Relaxed structures: β-Al1.5In0.5O3/β-Al0.5In0.5GaO3 on β-Ga2O3(001)

Each layer is strained to the substrate's lattice, and an alloy is one ordered cell. In a superlattice, the layers' middles were held while the interfaces relaxed.

A superlattice of the two layers (Al20Ga10In10O60), relaxed in r2SCAN:
100
Lattice="12.254 0 0 0 3.039 0 5.8396 0 28.7033" pbc="T T T"
O 1.703 0 0.592
O 8.1 1.52 0.561
Ga 10.901 0 1.226
Ga 4.656 1.52 1.161
O 5.609 0 1.533
O 11.87 1.52 1.492
Al 1.417 1.52 1.733
In 7.7 0 1.921
O 3.256 1.52 2.346
O 9.716 0 2.685
O 1.218 0 3.134
O 7.669 1.52 3.464
In 3.244 0 3.888
Al 9.521 1.52 4.076
O 5.32 0 4.373
O 11.322 1.52 4.365
Ga 12.309 0 4.633
Ga 6.308 1.52 4.7
O 9.196 0 5.178
O 2.761 1.52 5.222
O 6.855 1.52 6.414
O 12.674 0 6.458
Ga 3.308 1.52 6.935
Ga 9.561 0 7.002
O 4.287 0 7.282
O 10.543 1.52 7.275
Al 12.342 1.52 7.57
In 6.366 0 7.75
O 1.949 1.52 8.172
O 8.401 0 8.499
O 12.15 0 8.955
O 6.348 1.52 9.282
In 14.185 0 9.704
Al 8.208 1.52 9.883
O 4.009 0 10.172
O 10.007 1.52 10.179
Ga 10.991 0 10.454
Ga 4.99 1.52 10.525
O 7.874 0 10.993
O 13.675 1.52 11.033
O 5.534 1.52 12.243
O 11.345 0 12.283
Ga 14.238 1.52 12.74
Ga 8.237 0 12.814
O 2.972 0 13.062
O 9.221 1.52 13.089
Al 11.02 1.52 13.394
In 5.045 0 13.585
O 12.88 1.52 13.981
O 7.084 0 14.318
O 10.816 0 14.809
O 5.02 1.52 15.132
In 12.887 0 15.512
Al 6.911 1.52 15.706
O 15.029 0 15.895
O 8.743 1.52 15.942
Al 9.62 0 16.174
Al 3.634 1.52 16.233
O 6.639 0 16.837
O 12.538 1.52 16.861
O 10.013 0 17.922
O 4.1 1.52 17.893
Al 13.026 1.52 18.509
Al 7.043 0 18.573
O 13.889 0 18.822
O 7.919 1.52 18.806
Al 9.752 1.52 19.055
In 16.03 0 19.257
O 11.641 1.52 19.612
O 5.852 0 19.944
O 9.567 0 20.472
O 16.032 1.52 20.804
In 11.644 0 21.159
Al 5.667 1.52 21.362
O 13.784 0 21.594
O 7.5 1.52 21.61
Al 8.378 0 21.846
Al 14.649 1.52 21.913
O 5.403 0 22.491
O 11.293 1.52 22.514
O 8.77 0 23.589
O 15.133 1.52 23.566
Al 5.795 0 24.234
Al 11.777 1.52 24.167
O 12.635 0 24.502
O 6.669 1.52 24.474
Al 8.499 1.52 24.726
In 14.778 0 24.923
O 10.396 1.52 25.276
O 16.861 0 25.604
O 8.318 0 26.139
O 14.774 1.52 26.46
In 10.409 0 26.812
Al 16.684 1.52 27.007
O 12.539 0 27.318
O 6.261 1.52 27.305
Al 7.15 0 27.547
Al 13.426 1.52 27.616
O 16.379 0 28.108
O 9.975 1.52 28.147
